Relaxed point defects in Zn4S3Te (R3m)

Each is one defect in a periodic cell, named by the atoms that it adds and removes. Nearby atoms may have rearranged, and its site needn't be the most stable one. Unless it was free, the lattice is the bulk crystal's, which may come from another functional.

One S vacancy (S20Te7Zn28, charge +2), loosely relaxed in r2SCAN:
55
Lattice="-9.855 3.4139 0 -1.971 10.2417 0 -1.971 -1.138 -12.8882" pbc="T T T"
Zn -7.906 2.308 -12.859
Zn -3.946 2.281 -12.866
Zn -9.922 5.663 -12.862
Zn -5.862 5.659 -12.863
Zn -11.807 9.118 -12.859
Zn -7.886 9.188 -12.855
Zn -3.952 9.077 -12.845
S -7.889 2.272 -10.565
S -3.946 2.286 -10.568
S -9.862 5.683 -10.567
S -5.913 5.696 -10.563
S -11.829 9.095 -10.563
S -7.881 9.11 -10.557
S -3.95 9.1 -10.547
Zn -3.94 0.029 -9.878
Zn -9.853 3.407 -9.872
Zn -5.917 3.411 -9.881
Zn -11.824 6.823 -9.865
Zn -7.901 6.82 -9.89
Zn -3.917 6.812 -9.875
Zn -9.858 10.243 -9.879
S -9.844 3.418 -7.531
S -5.912 3.384 -7.537
S -1.967 3.411 -7.525
S -7.894 6.819 -7.51
S -3.942 6.806 -7.496
S -5.904 10.241 -7.5
S -9.869 10.254 -7.537
Zn -5.91 7.958 -7.33
Zn -7.852 4.514 -6.854
Zn -9.872 8.002 -6.858
Zn -11.817 11.411 -6.853
Zn -5.938 1.116 -6.844
Zn -1.927 1.137 -6.849
Zn -3.954 4.497 -6.844
S -1.91 1.173 -4.498
S -7.919 4.524 -4.499
S -3.922 4.473 -4.494
S -9.907 7.982 -4.502
S -11.793 11.339 -4.499
S -7.868 11.423 -4.491
Zn -7.881 2.264 -3.758
Zn -3.873 2.214 -3.707
Zn -2.033 5.659 -3.714
Zn -9.823 5.753 -3.707
Zn -5.911 5.029 -3.533
Zn -8.459 9.443 -3.526
Zn -3.36 9.418 -3.526
Te -3.966 2.314 -1.116
Te -9.884 5.664 -1.111
Te -5.928 5.738 -1.101
Te -1.946 5.684 -1.117
Te -7.855 9.093 -1.091
Te -3.995 9.091 -1.089
Te -9.854 12.528 -1.126

One S vacancy (S20Te7Zn28, charge -2), loosely relaxed in r2SCAN:
55
Lattice="-9.855 3.4139 0 -1.971 10.2417 0 -1.971 -1.138 -12.8882" pbc="T T T"
Zn -3.963 2.26 -12.882
Zn -9.84 5.735 -12.856
Zn -7.884 2.263 -12.837
S -3.962 2.282 -10.565
S -5.935 5.712 -10.585
S -11.844 9.113 -10.581
S -7.886 9.085 -10.608
S -3.981 9.098 -10.621
S -7.898 2.272 -10.529
S -9.877 5.693 -10.538
Zn -9.896 3.407 -9.851
Zn -9.844 10.222 -9.855
Zn -3.959 -0.017 -9.829
Zn -5.916 3.437 -9.845
Zn -11.843 6.847 -9.847
Zn -3.971 6.843 -9.835
Zn -7.893 6.833 -9.748
S -9.903 3.403 -7.524
S -5.942 3.458 -7.517
S -2.017 3.49 -7.521
S -7.879 6.836 -7.454
S -3.912 6.871 -7.517
S -9.804 10.235 -7.534
S -5.901 10.294 -7.518
Zn -5.871 1.184 -6.757
Zn -2.001 1.218 -6.802
Zn -7.944 4.597 -6.802
Zn -3.984 4.635 -6.772
Zn -9.825 7.929 -6.791
Zn -11.765 11.34 -6.811
Zn -5.298 8.354 -6.065
S -2.026 1.291 -4.477
S -7.98 4.426 -4.469
S -9.885 7.935 -4.462
S -7.799 11.348 -4.467
S -11.74 11.36 -4.482
S -4.088 4.739 -4.436
Zn -4.052 9.092 -4.15
Zn -7.772 2.164 -3.8
Zn -4.034 2.409 -3.79
Zn -9.892 5.679 -3.781
Zn -1.987 5.696 -3.782
Zn -6.208 5.939 -3.804
Zn -7.476 8.025 -3.805
Te -3.982 9.073 -1.352
Te -7.889 9.073 -1.243
Te -3.968 2.253 -1.107
Te -9.854 5.687 -1.102
Te -5.933 5.662 -1.089
Te -1.984 5.685 -1.106
Te -9.849 12.508 -1.115
Zn -5.909 10.158 -0.06
Zn -2.044 10.19 -0.071
Zn -3.965 6.877 -0.029
Zn -9.814 10.21 -0.018

One S vacancy (S20Te7Zn28, charge +1, atomic moments summing to 0.4 μB), loosely relaxed in r2SCAN:
55
Lattice="-9.855 3.4139 0 -1.971 10.2417 0 -1.971 -1.138 -12.8882" pbc="T T T"
Zn -7.895 2.295 -12.874
Zn -3.931 2.271 -12.861
Zn -9.863 5.664 -12.871
Zn -5.891 5.659 -12.872
Zn -11.804 9.102 -12.874
Zn -7.874 9.14 -12.869
Zn -3.951 9.081 -12.872
S -7.885 2.275 -10.572
S -3.945 2.267 -10.56
S -9.852 5.686 -10.571
S -5.915 5.688 -10.569
S -11.83 9.096 -10.571
S -7.88 9.104 -10.567
S -3.946 9.096 -10.568
Zn -9.855 3.409 -9.871
Zn -5.908 3.409 -9.864
Zn -11.823 6.821 -9.87
Zn -7.881 6.827 -9.859
Zn -3.937 6.819 -9.861
Zn -9.855 10.239 -9.877
Zn -3.935 -0.009 -9.847
S -9.855 3.405 -7.53
S -5.916 3.401 -7.523
S -1.97 3.413 -7.531
S -7.877 6.829 -7.505
S -3.952 6.819 -7.507
S -9.86 10.244 -7.537
S -5.905 10.21 -7.489
Zn -9.857 7.974 -6.851
Zn -5.913 1.121 -6.848
Zn -1.956 1.134 -6.844
Zn -7.877 4.539 -6.843
Zn -3.941 4.536 -6.843
Zn -5.905 7.94 -6.789
Zn -11.828 11.379 -6.848
S -1.95 1.179 -4.493
S -7.922 4.536 -4.494
S -3.939 4.508 -4.494
S -9.899 7.982 -4.496
S -11.797 11.342 -4.494
S -7.883 11.415 -4.496
Zn -7.887 2.278 -3.753
Zn -3.926 2.249 -3.715
Zn -5.924 5.427 -3.724
Zn -9.839 5.735 -3.725
Zn -2.026 5.664 -3.723
Zn -3.591 9.299 -3.655
Zn -8.238 9.315 -3.636
Te -5.913 5.715 -1.152
Te -3.95 2.291 -1.107
Te -9.862 5.673 -1.111
Te -1.957 5.681 -1.113
Te -7.851 9.086 -1.114
Te -3.977 9.079 -1.125
Te -9.854 12.517 -1.123

One Te vacancy (S21Te6Zn28, charge +2), loosely relaxed in r2SCAN:
55
Lattice="-9.855 3.4139 0 -1.971 10.2417 0 -1.971 -1.138 -12.8882" pbc="T T T"
Zn -9.927 5.583 -12.858
Zn -11.69 9.072 -12.867
Zn -4.001 2.417 -12.848
Zn -11.606 2.437 -12.708
Zn -5.907 5.434 -12.704
Zn -8.084 9.226 -12.714
S -7.889 2.271 -10.587
S -3.964 2.313 -10.556
S -9.882 5.667 -10.564
S -11.805 9.103 -10.573
S -5.927 5.719 -10.494
S -7.864 9.094 -10.499
S -3.963 9.099 -10.495
Zn -3.942 0.055 -9.822
Zn -9.832 3.412 -9.811
Zn -5.938 3.402 -9.806
Zn -11.826 6.835 -9.842
Zn -7.941 6.803 -9.816
Zn -3.902 6.801 -9.83
Zn -9.861 10.262 -9.819
S -9.851 3.41 -7.491
S -5.923 3.414 -7.486
S -1.972 3.43 -7.513
S -7.903 6.824 -7.496
S -3.946 6.824 -7.506
S -9.853 10.242 -7.498
S -5.912 10.254 -7.498
Zn -5.933 7.96 -6.856
Zn -5.914 1.144 -6.806
Zn -1.965 1.164 -6.847
Zn -3.941 4.548 -6.816
Zn -7.878 4.556 -6.802
Zn -9.858 7.967 -6.796
Zn -11.813 11.364 -6.842
S -1.974 1.137 -4.48
S -3.933 4.529 -4.467
S -7.874 4.576 -4.455
S -5.921 7.96 -4.484
S -11.822 11.373 -4.474
S -7.907 11.396 -4.457
S -9.849 7.962 -4.443
Zn -3.936 9.099 -4.279
Zn -7.89 2.319 -3.79
Zn -3.963 2.254 -3.793
Zn -9.837 5.682 -3.785
Zn -5.874 5.672 -3.796
Zn -1.982 5.664 -3.797
Zn -7.884 9.133 -3.8
Te -3.891 2.236 -1.137
Te -10.002 5.668 -1.131
Te -5.894 5.741 -1.14
Te -1.953 5.839 -1.142
Te -7.757 8.999 -1.143
Te -9.944 12.497 -1.135
Zn -5.923 3.399 -0.021

One Te vacancy (S21Te6Zn28, charge -2), loosely relaxed in r2SCAN:
55
Lattice="-9.855 3.4139 0 -1.971 10.2417 0 -1.971 -1.138 -12.8882" pbc="T T T"
Zn -6.008 6.44 -12.854
S -7.88 2.264 -10.556
S -3.965 2.286 -10.591
S -9.86 5.669 -10.573
S -11.82 9.122 -10.587
S -3.936 9.111 -10.602
S -5.903 5.722 -10.516
S -7.85 9.077 -10.548
Zn -3.873 -0.05 -9.871
Zn -9.919 3.373 -9.863
Zn -5.905 3.441 -9.867
Zn -11.828 6.839 -9.912
Zn -9.808 10.213 -9.892
Zn -7.873 6.824 -9.811
Zn -3.936 6.92 -9.849
S -1.953 3.465 -7.552
S -9.812 3.436 -7.512
S -5.904 3.419 -7.495
S -7.87 6.842 -7.455
S -3.913 6.824 -7.485
S -9.816 10.255 -7.539
S -5.886 10.259 -7.502
Zn -5.88 1.143 -6.772
Zn -1.937 1.178 -6.836
Zn -3.921 4.554 -6.758
Zn -9.84 7.997 -6.769
Zn -11.783 11.389 -6.813
Zn -7.859 4.569 -6.736
Zn -5.864 7.984 -6.733
S -1.95 1.233 -4.541
S -11.748 11.387 -4.516
S -7.859 4.583 -4.397
S -3.912 4.57 -4.41
S -9.828 8.01 -4.421
S -5.833 8.008 -4.402
S -7.845 11.39 -4.429
Zn -7.846 2.259 -3.663
Zn -3.881 2.279 -3.687
Zn -9.873 5.742 -3.678
Zn -5.889 5.738 -3.667
Zn -1.938 5.768 -3.68
Zn -7.816 9.094 -3.68
Zn -3.777 9.224 -3.48
Zn -3.075 9.65 -1.246
Te -10.065 5.516 -1.071
Te -10.114 12.633 -1.059
Te -3.98 1.987 -1.038
Te -5.765 5.736 -1.028
Te -2.109 5.898 -1.024
Te -7.769 9.008 -1.037
Zn -2.126 3.508 -0.065
Zn -9.775 10.287 -0.051
Zn -5.968 3.346 -0.01
Zn -7.979 6.615 -0.042
Zn -5.362 9.728 0

One Zn vacancy (S21Te7Zn27, charge -2), relaxed in r2SCAN:
55
Lattice="-9.855 3.4139 0 -1.971 10.2417 0 -1.971 -1.138 -12.8882" pbc="T T T"
S -7.893 2.282 -10.584
S -3.943 2.266 -10.588
S -9.865 5.686 -10.585
S -5.908 5.697 -10.581
S -11.835 9.112 -10.585
S -7.881 9.105 -10.586
S -3.942 9.107 -10.619
Zn -3.864 -0.048 -9.886
Zn -9.931 3.372 -9.882
Zn -5.906 3.412 -9.9
Zn -11.827 6.833 -9.89
Zn -7.889 6.825 -9.889
Zn -3.935 6.922 -9.887
Zn -9.851 10.243 -9.89
S -9.848 3.418 -7.512
S -5.911 3.415 -7.532
S -1.973 3.41 -7.527
S -7.882 6.824 -7.527
S -3.939 6.82 -7.516
S -9.86 10.243 -7.528
S -5.919 10.247 -7.517
Zn -5.911 1.141 -6.798
Zn -1.966 1.127 -6.771
Zn -7.879 4.543 -6.772
Zn -3.935 4.553 -6.792
Zn -9.852 7.96 -6.799
Zn -5.9 7.97 -6.797
Zn -11.826 11.385 -6.77
S -3.95 4.547 -4.456
S -9.862 7.972 -4.468
S -5.924 7.961 -4.463
S -7.884 11.377 -4.466
S -1.968 1.134 -4.446
S -7.894 4.548 -4.447
S -11.827 11.388 -4.443
Zn -3.932 2.255 -3.716
Zn -5.937 5.681 -3.713
Zn -1.972 5.709 -3.717
Zn -7.888 9.101 -3.723
Zn -7.85 2.261 -3.591
Zn -9.858 5.725 -3.599
Zn -3.967 9.084 -3.598
Te -3.975 2.279 -1.097
Te -5.913 5.718 -1.09
Te -1.966 5.663 -1.096
Te -7.892 9.109 -1.099
Te -9.859 5.427 -1.049
Te -3.724 9.224 -1.041
Te -10.088 12.649 -1.04
Zn -1.887 3.338 -0.053
Zn -5.82 10.18 -0.051
Zn -6.016 3.381 -0.048
Zn -7.998 6.786 -0.049
Zn -3.922 6.926 -0.044
Zn -9.848 10.357 -0.05

One Zn vacancy (S21Te7Zn27, charge -1, atomic moments summing to 0.7 μB), relaxed in r2SCAN:
55
Lattice="-9.855 3.4139 0 -1.971 10.2417 0 -1.971 -1.138 -12.8882" pbc="T T T"
Zn -3.876 2.141 -12.883
Zn -11.888 9.238 -12.885
S -7.893 2.286 -10.571
S -3.94 2.257 -10.567
S -9.869 5.691 -10.588
S -5.904 5.695 -10.568
S -11.844 9.125 -10.567
S -7.874 9.102 -10.577
S -3.941 9.108 -10.631
Zn -3.856 -0.058 -9.868
Zn -9.94 3.375 -9.874
Zn -5.905 3.413 -9.88
Zn -11.825 6.835 -9.88
Zn -7.891 6.823 -9.882
Zn -3.944 6.936 -9.863
Zn -9.847 10.242 -9.882
S -9.851 3.418 -7.512
S -5.912 3.414 -7.524
S -1.977 3.41 -7.526
S -7.888 6.828 -7.528
S -3.944 6.823 -7.503
S -9.862 10.239 -7.526
S -5.923 10.245 -7.508
Zn -5.917 1.139 -6.804
Zn -1.97 1.126 -6.783
Zn -7.881 4.552 -6.799
Zn -3.937 4.552 -6.8
Zn -9.857 7.956 -6.805
Zn -5.908 7.969 -6.802
Zn -11.827 11.385 -6.783
S -3.945 4.542 -4.455
S -7.883 4.553 -4.464
S -9.861 7.962 -4.462
S -5.932 7.961 -4.462
S -7.893 11.381 -4.459
S -1.967 1.125 -4.449
S -11.828 11.379 -4.446
Zn -7.869 2.277 -3.674
Zn -3.926 2.251 -3.744
Zn -9.845 5.706 -3.66
Zn -5.919 5.683 -3.739
Zn -1.969 5.698 -3.737
Zn -7.89 9.099 -3.74
Zn -3.97 9.074 -3.638
Te -3.984 2.257 -1.099
Te -9.82 5.392 -1.069
Te -1.943 5.605 -1.094
Te -5.908 5.761 -1.095
Te -7.917 9.17 -1.091
Te -3.699 9.197 -1.064
Te -10.071 12.696 -1.067
Zn -5.996 3.444 -0.007
Zn -8.005 6.829 -0.036
Zn -3.901 6.904 -0.006
Zn -5.806 10.161 -0.018

One interstitial S atom (S22Te7Zn28, charge -2), loosely relaxed in r2SCAN:
57
Lattice="-9.855 3.4139 0 -1.971 10.2417 0 -1.971 -1.138 -12.8882" pbc="T T T"
Zn -7.866 2.273 -12.87
Zn -3.952 2.278 -12.867
Zn -5.931 5.776 -12.885
Zn -4.037 9.054 -12.74
S -7.868 2.254 -10.578
S -3.951 2.319 -10.578
S -9.837 5.727 -10.62
S -5.946 5.695 -10.587
S -11.825 9.084 -10.608
S -7.902 9.111 -10.628
S -3.956 9.109 -10.424
Zn -11.807 6.822 -9.876
Zn -7.884 6.86 -9.872
Zn -9.866 10.225 -9.883
Zn -4.02 0.041 -9.784
Zn -5.924 3.426 -9.819
Zn -9.795 3.474 -9.794
Zn -3.939 6.751 -9.782
S -9.34 3.742 -7.605
S -3.973 6.202 -7.591
S -11.681 6.667 -7.55
S -10.063 10.189 -7.551
S -6.379 10.594 -7.584
S -5.941 3.417 -7.493
S -7.799 7.057 -7.547
Zn -1.536 1.08 -6.772
Zn -6.309 1.237 -6.811
Zn -3.834 4.116 -6.816
Zn -7.601 4.874 -6.8
Zn -9.852 7.952 -6.811
Zn -6.072 8.4 -6.765
S -3.91 9.077 -6.806
Zn -12.1 10.942 -6.759
S -3.935 4.494 -4.461
S -9.854 7.931 -4.456
S -7.927 11.4 -4.453
S -1.919 1.25 -4.405
S -7.858 4.568 -4.447
S -6.041 7.943 -4.393
Zn -3.92 9.087 -4.4
S -11.735 11.239 -4.398
Zn -3.944 2.254 -3.751
Zn -5.899 5.677 -3.762
Zn -7.889 2.276 -3.725
Zn -1.969 5.599 -3.698
Zn -9.807 5.685 -3.671
Zn -7.934 9.129 -3.742
Te -3.917 9.103 -1.251
Te -3.948 2.258 -1.114
Te -5.887 5.69 -1.126
Te -1.994 5.677 -1.08
Te -7.886 9.122 -1.13
Te -9.891 12.567 -1.066
Te -9.849 5.665 -1.032
Zn -7.854 6.851 -0.025
Zn -5.837 10.187 -0.04
Zn -9.851 10.252 -0.01

One interstitial Te atom (S21Te8Zn28, charge -2), loosely relaxed in r2SCAN:
57
Lattice="-9.855 3.4139 0 -1.971 10.2417 0 -1.971 -1.138 -12.8882" pbc="T T T"
Zn -9.888 5.642 -12.856
Zn -7.975 2.352 -12.777
Zn -3.885 2.371 -12.823
Zn -6.237 6.043 -12.565
Te -7.454 8.018 -11.109
S -3.391 2.324 -10.603
S -8.286 2.579 -10.557
S -4.055 8.921 -10.634
S -11.718 9.206 -10.615
S -9.895 5.564 -10.539
S -5.935 0.784 -10.437
S -5.679 5.157 -10.406
Zn -10.233 3.395 -9.864
Zn -3.955 6.653 -9.886
Zn -11.565 7.026 -9.871
Zn -5.953 10.071 -9.889
Zn -5.558 2.925 -9.803
Zn -10.006 10.594 -9.838
Zn -7.772 5.974 -9.691
S -9.915 3.336 -7.497
S -5.88 3.273 -7.453
S -1.958 3.395 -7.534
S -7.896 6.643 -7.46
S -3.934 6.74 -7.535
S -5.881 10.116 -7.523
S -9.867 10.161 -7.511
Zn -1.994 1.109 -6.852
Zn -5.922 7.839 -6.874
Zn -11.814 11.291 -6.851
Zn -7.879 4.376 -6.784
Zn -3.937 4.476 -6.801
Zn -9.859 7.888 -6.84
Zn -7.857 11.248 -6.835
S -2.002 1.149 -4.533
S -7.871 4.474 -4.452
S -3.932 4.541 -4.466
S -9.886 7.89 -4.506
S -5.931 7.903 -4.548
S -11.776 11.294 -4.541
S -7.859 11.318 -4.477
Zn -3.889 9.071 -4.014
Zn -7.864 2.194 -3.762
Zn -9.856 5.62 -3.771
Zn -7.914 9.027 -3.848
Zn -3.956 2.28 -3.684
Zn -5.9 5.666 -3.741
Zn -1.957 5.648 -3.642
Te -3.921 9.096 -1.498
Te -8.032 9.016 -1.263
Te -9.911 5.674 -1.159
Te -9.867 12.551 -1.151
Te -3.985 2.383 -1.081
Te -5.907 5.74 -1.115
Te -2.142 5.797 -1.015
Zn -5.968 10.211 -0.481
Zn -2.095 10.197 -0.064
Zn -9.892 10.259 -0.046

One interstitial Te atom (S21Te8Zn28, charge -1, atomic moments summing to 0.6 μB), loosely relaxed in r2SCAN:
57
Lattice="-9.855 3.4139 0 -1.971 10.2417 0 -1.971 -1.138 -12.8882" pbc="T T T"
Zn -3.856 2.227 -12.851
Zn -9.839 5.649 -12.868
Zn -5.893 5.584 -12.881
Zn -7.958 2.279 -12.824
Te -7.536 8.365 -10.889
S -3.557 2.44 -10.599
S -8.235 2.6 -10.588
S -5.796 5.337 -10.581
S -9.95 5.606 -10.561
S -4.05 9.004 -10.586
S -11.772 9.217 -10.597
S -5.983 0.727 -10.301
Zn -5.823 3.044 -9.882
Zn -4.016 6.714 -9.901
Zn -3.797 0.176 -9.789
Zn -10.179 3.431 -9.824
Zn -11.631 7.022 -9.837
Zn -10.103 10.602 -9.766
Zn -7.868 6.146 -9.736
S -3.963 6.744 -7.557
S -5.918 3.325 -7.52
S -9.917 3.354 -7.484
S -1.978 3.378 -7.514
S -7.898 6.656 -7.469
S -9.912 10.169 -7.461
S -5.871 10.166 -7.461
Zn -9.86 7.879 -6.854
Zn -5.927 7.863 -6.877
Zn -7.879 11.293 -6.87
Zn -1.98 1.113 -6.767
Zn -7.891 4.396 -6.782
Zn -3.972 4.48 -6.832
Zn -11.862 11.31 -6.829
S -7.876 4.457 -4.464
S -3.946 4.501 -4.499
S -9.865 7.869 -4.529
S -5.919 7.904 -4.542
S -11.81 11.299 -4.523
S -7.868 11.318 -4.504
S -1.985 1.103 -4.448
Zn -7.909 9.028 -3.868
Zn -3.913 9.028 -3.87
Zn -9.834 5.612 -3.772
Zn -5.905 5.647 -3.798
Zn -1.958 5.619 -3.799
Zn -9.837 12.424 -3.78
Zn -3.952 2.245 -3.704
Te -7.978 8.992 -1.275
Te -3.864 8.959 -1.294
Te -1.943 5.619 -1.164
Te -5.914 5.659 -1.173
Te -9.871 12.48 -1.153
Te -3.957 2.306 -1.07
Te -9.827 5.607 -1.149
Zn -5.91 10.123 -0.425
Zn -9.813 10.216 -0.022
Zn -2.02 10.175 -0.003

One interstitial Zn atom (S21Te7Zn29, charge +2), loosely relaxed in r2SCAN:
57
Lattice="-9.855 3.4139 0 -1.971 10.2417 0 -1.971 -1.138 -12.8882" pbc="T T T"
Zn -9.899 5.685 -12.853
Zn -5.877 5.661 -12.852
Zn -7.865 9.14 -12.858
Zn -3.957 2.281 -12.823
Zn -7.845 2.069 -12.741
Zn -11.646 2.416 -12.739
Zn -12.026 9.209 -12.746
S -9.853 5.689 -10.56
S -5.919 5.699 -10.559
S -7.892 9.101 -10.564
S -7.889 2.278 -10.5
S -3.955 2.278 -10.543
S -11.84 9.1 -10.501
S -3.952 9.11 -10.498
Zn -3.966 0.009 -9.841
Zn -9.863 3.431 -9.812
Zn -5.902 3.428 -9.842
Zn -11.828 6.802 -9.846
Zn -7.886 6.829 -9.846
Zn -3.955 6.821 -9.811
Zn -9.844 10.236 -9.822
S -9.851 3.424 -7.494
S -5.913 3.417 -7.515
S -1.976 3.41 -7.519
S -7.883 6.831 -7.507
S -3.949 6.828 -7.482
S -9.859 10.239 -7.503
S -5.922 10.243 -7.501
Zn -5.913 7.971 -6.919
Zn -5.92 1.148 -6.833
Zn -1.968 1.14 -6.834
Zn -7.869 4.55 -6.832
Zn -3.937 4.538 -6.833
Zn -9.866 7.96 -6.84
Zn -11.818 11.39 -6.837
S -1.975 1.159 -4.489
S -7.896 4.535 -4.481
S -3.917 4.531 -4.488
S -9.879 7.944 -4.492
S -11.811 11.367 -4.484
S -7.888 11.411 -4.482
S -5.921 7.967 -4.421
Zn -5.899 5.558 -3.85
Zn -8.001 9.166 -3.854
Zn -7.887 2.27 -3.791
Zn -3.944 2.27 -3.779
Zn -9.847 5.679 -3.785
Zn -1.969 5.689 -3.787
Zn -3.827 9.171 -3.839
Zn -5.914 7.982 -2.029
Te -3.934 2.278 -1.142
Te -5.93 5.582 -1.117
Te -9.885 5.713 -1.135
Te -1.972 5.668 -1.142
Te -3.827 9.148 -1.104
Te -7.989 9.174 -1.114
Te -9.845 12.543 -1.119

One interstitial Zn atom (S21Te7Zn29, charge +1, atomic moments summing to 0.6 μB), loosely relaxed in r2SCAN:
57
Lattice="-9.855 3.4139 0 -1.971 10.2417 0 -1.971 -1.138 -12.8882" pbc="T T T"
Zn -3.958 2.286 -12.868
Zn -9.864 5.687 -12.858
Zn -5.91 5.694 -12.862
Zn -7.866 9.112 -12.864
Zn -11.96 9.146 -12.779
Zn -7.868 2.093 -12.729
Zn -11.645 2.413 -12.731
S -3.954 2.29 -10.575
S -9.863 5.68 -10.557
S -5.917 5.693 -10.558
S -7.885 9.11 -10.558
S -7.882 2.253 -10.47
S -11.837 9.098 -10.513
S -3.922 9.122 -10.478
Zn -3.947 0.025 -9.863
Zn -11.832 6.806 -9.85
Zn -7.894 6.827 -9.877
Zn -9.84 3.429 -9.788
Zn -5.901 3.423 -9.842
Zn -3.951 6.821 -9.832
Zn -9.844 10.22 -9.808
S -7.911 6.817 -7.553
S -9.852 3.425 -7.468
S -5.916 3.423 -7.51
S -1.981 3.41 -7.519
S -3.941 6.82 -7.512
S -9.858 10.231 -7.488
S -5.923 10.267 -7.537
Zn -5.935 7.972 -6.965
Zn -5.915 1.149 -6.826
Zn -1.979 1.141 -6.814
Zn -3.941 4.548 -6.817
Zn -7.87 4.563 -6.81
Zn -9.864 7.95 -6.831
Zn -11.825 11.38 -6.825
S -5.94 7.978 -4.606
S -1.993 1.145 -4.47
S -7.891 4.553 -4.462
S -3.941 4.552 -4.474
S -9.882 7.944 -4.488
S -11.832 11.377 -4.475
S -7.895 11.406 -4.482
Zn -7.892 2.279 -3.773
Zn -3.956 2.282 -3.764
Zn -5.908 5.642 -3.793
Zn -9.864 5.677 -3.771
Zn -1.975 5.694 -3.781
Zn -7.959 9.136 -3.848
Zn -3.894 9.138 -3.785
Zn -5.849 7.957 -2.1
Te -3.941 2.271 -1.129
Te -5.925 5.542 -1.052
Te -9.865 5.722 -1.129
Te -1.996 5.685 -1.145
Te -7.97 9.154 -1.119
Te -9.849 12.511 -1.106
Te -3.788 9.191 -1.041

S in place of one Zn atom (S22Te7Zn27, charge +2), loosely relaxed in r2SCAN:
56
Lattice="-9.855 3.4139 0 -1.971 10.2417 0 -1.971 -1.138 -12.8882" pbc="T T T"
Zn -4.034 2.195 -12.768
Zn -9.833 5.729 -12.773
Zn -11.876 9.13 -12.767
Zn -7.863 9.089 -12.792
Zn -7.833 2.453 -12.74
Zn -5.76 5.614 -12.727
S -3.949 2.233 -10.511
S -7.894 2.289 -10.492
S -9.874 5.671 -10.513
S -5.894 5.68 -10.48
S -11.848 9.111 -10.507
S -7.876 9.093 -10.526
S -3.935 9.075 -10.361
Zn -9.912 3.379 -9.763
Zn -5.899 3.4 -9.798
Zn -11.836 6.822 -9.827
Zn -7.891 6.817 -9.832
Zn -9.848 10.234 -9.839
Zn -5.857 10.174 -9.777
Zn -3.937 6.871 -9.736
S -5.912 3.402 -7.477
S -1.981 3.41 -7.497
S -7.887 6.829 -7.506
S -9.861 10.249 -7.512
S -5.93 10.244 -7.453
S -9.842 3.423 -7.436
S -3.95 6.794 -7.418
Zn -9.86 7.973 -6.864
Zn -5.918 1.13 -6.823
Zn -1.979 1.132 -6.826
Zn -3.938 4.528 -6.789
Zn -7.865 4.564 -6.836
Zn -5.917 7.965 -6.827
Zn -11.83 11.373 -6.835
S -1.994 1.138 -4.458
S -7.863 4.571 -4.47
S -9.863 7.984 -4.506
S -5.941 7.963 -4.474
S -11.823 11.374 -4.463
S -7.884 11.374 -4.464
S -3.944 4.541 -4.433
Zn -9.855 5.703 -3.988
Zn -7.874 2.285 -3.942
Zn -3.953 9.093 -3.926
Zn -3.955 2.275 -3.781
Zn -5.889 5.704 -3.801
Zn -1.977 5.684 -3.807
Zn -7.895 9.099 -3.809
Te -9.866 5.803 -1.261
Te -4.022 8.976 -1.208
Te -9.786 12.582 -1.2
Te -4.046 2.251 -1.108
Te -1.911 5.596 -1.124
Te -5.872 5.837 -1.115
Te -7.918 9.136 -1.117
S -9.854 3.474 -0.515

S in place of one Zn atom (S22Te7Zn27, charge +1, atomic moments summing to 0.7 μB), loosely relaxed in r2SCAN:
56
Lattice="-9.855 3.4139 0 -1.971 10.2417 0 -1.971 -1.138 -12.8882" pbc="T T T"
Zn -3.994 2.219 -12.759
Zn -7.87 2.36 -12.76
Zn -9.818 5.754 -12.766
Zn -7.852 9.12 -12.789
Zn -5.834 5.609 -12.735
Zn -11.898 9.099 -12.744
S -3.944 2.247 -10.495
S -7.893 2.283 -10.494
S -9.87 5.675 -10.499
S -5.894 5.688 -10.476
S -11.847 9.107 -10.485
S -7.872 9.099 -10.517
S -3.942 9.084 -10.502
Zn -9.947 3.351 -9.795
Zn -5.904 3.406 -9.799
Zn -11.831 6.823 -9.808
Zn -7.889 6.819 -9.829
Zn -3.932 6.922 -9.764
Zn -9.845 10.237 -9.84
Zn -5.823 10.168 -9.801
S -9.844 3.425 -7.459
S -5.912 3.411 -7.472
S -1.978 3.411 -7.477
S -7.894 6.83 -7.501
S -5.916 10.236 -7.469
S -9.861 10.259 -7.511
S -3.947 6.811 -7.436
Zn -5.905 1.13 -6.833
Zn -1.972 1.127 -6.802
Zn -3.937 4.544 -6.783
Zn -7.872 4.562 -6.807
Zn -9.86 7.986 -6.85
Zn -5.922 7.96 -6.813
Zn -11.829 11.386 -6.812
S -7.882 4.555 -4.45
S -5.956 7.945 -4.472
S -9.865 8.008 -4.507
S -11.833 11.38 -4.452
S -7.857 11.369 -4.491
S -1.978 1.13 -4.445
S -3.947 4.543 -4.429
Zn -7.855 2.256 -3.891
Zn -9.859 5.731 -3.907
Zn -3.975 9.08 -3.851
Zn -3.939 2.269 -3.764
Zn -5.909 5.685 -3.765
Zn -1.979 5.695 -3.78
Zn -7.894 9.106 -3.783
Te -9.831 5.909 -1.245
Te -4.088 8.946 -1.196
Te -9.721 12.463 -1.213
Te -3.981 2.274 -1.091
Te -1.949 5.626 -1.098
Te -5.915 5.748 -1.087
Te -7.907 9.173 -1.096
S -9.832 3.475 -0.898
